Relaxed structures: SnSe2 on Mo0.75W0.25Se2

In the stack, the two sheets are strained by up to about 3% to share a cell.

The stack (Mo12Se58Sn13W4), relaxed in r2SCAN+rVV10:
87
Lattice="13.5038 0 0 -6.7519 11.6946 0 0 0 23.979" pbc="T T F"
Se 0.003 1.951 7.027
Se 3.374 1.951 7.026
Se 6.755 1.951 7.026
Se 10.125 1.951 7.026
Se -1.689 4.872 7.022
Se 1.688 4.869 7.025
Se 5.064 4.873 7.024
Se 8.439 4.87 7.026
Se -3.374 7.798 7.023
Se -0.002 7.797 7.021
Se 3.379 7.797 7.025
Se 6.749 7.798 7.026
Se -5.064 10.721 7.022
Se -1.688 10.718 7.022
Se 1.689 10.72 7.021
Se 5.064 10.717 7.027
Mo -1.689 2.93 8.664
W 1.688 2.923 8.664
Mo 5.066 2.931 8.664
W 8.441 2.924 8.664
Mo -3.372 5.846 8.661
Mo -0.008 5.842 8.659
Mo 3.381 5.842 8.663
Mo 6.745 5.844 8.664
Mo -5.065 8.78 8.661
W -1.688 8.772 8.655
Mo 1.689 8.776 8.658
W 5.063 8.77 8.664
Mo -6.746 11.692 8.665
Mo -3.38 11.693 8.661
Mo 0.009 11.692 8.659
Mo 3.372 11.69 8.663
Se 6.759 1.949 10.301
Se 10.125 1.95 10.303
Se 0.002 1.952 10.305
Se 3.377 1.951 10.302
Se -1.694 4.876 10.3
Se 1.683 4.868 10.3
Se 5.064 4.871 10.308
Se 8.438 4.873 10.303
Se -3.374 7.804 10.292
Se -0.006 7.796 10.287
Se 3.376 7.793 10.298
Se 6.749 7.8 10.303
Se -5.06 10.724 10.303
Se -1.682 10.718 10.29
Se 1.69 10.714 10.297
Se 5.064 10.714 10.304
Se 11.736 0.772 13.791
Se 1.867 1.667 13.792
Se 5.5 2.569 13.793
Se 9.141 3.469 13.792
Se -0.722 4.365 13.796
Se 2.912 5.271 13.794
Se 6.542 6.166 13.791
Se -3.323 7.059 13.801
Se 0.314 7.97 13.805
Se 3.947 8.872 13.795
Se 7.577 9.761 13.794
Se -2.294 10.663 13.802
Se 1.345 11.572 13.798
Sn 0.309 0.171 15.401
Sn 3.944 1.072 15.401
Sn 7.582 1.969 15.399
Sn 11.215 2.867 15.4
Sn 1.347 3.767 15.4
Sn 4.985 4.668 15.398
Sn 8.62 5.568 15.4
Sn -1.248 6.465 15.404
Sn 2.39 7.366 15.402
Sn 6.025 8.267 15.4
Sn -3.846 9.168 15.402
Sn -0.209 10.066 15.404
Sn 3.428 10.964 15.401
Se 6.023 0.47 17.003
Se 9.659 1.368 17.004
Se -0.21 2.269 17.003
Se 3.424 3.169 17.003
Se 7.062 4.067 17.001
Se -2.807 4.966 17.003
Se 0.83 5.867 17.004
Se 4.466 6.768 17.002
Se 8.101 7.667 17.004
Se -1.768 8.566 17.003
Se 1.869 9.467 17.004
Se 5.505 10.366 17.003
Se -4.366 11.266 17.003
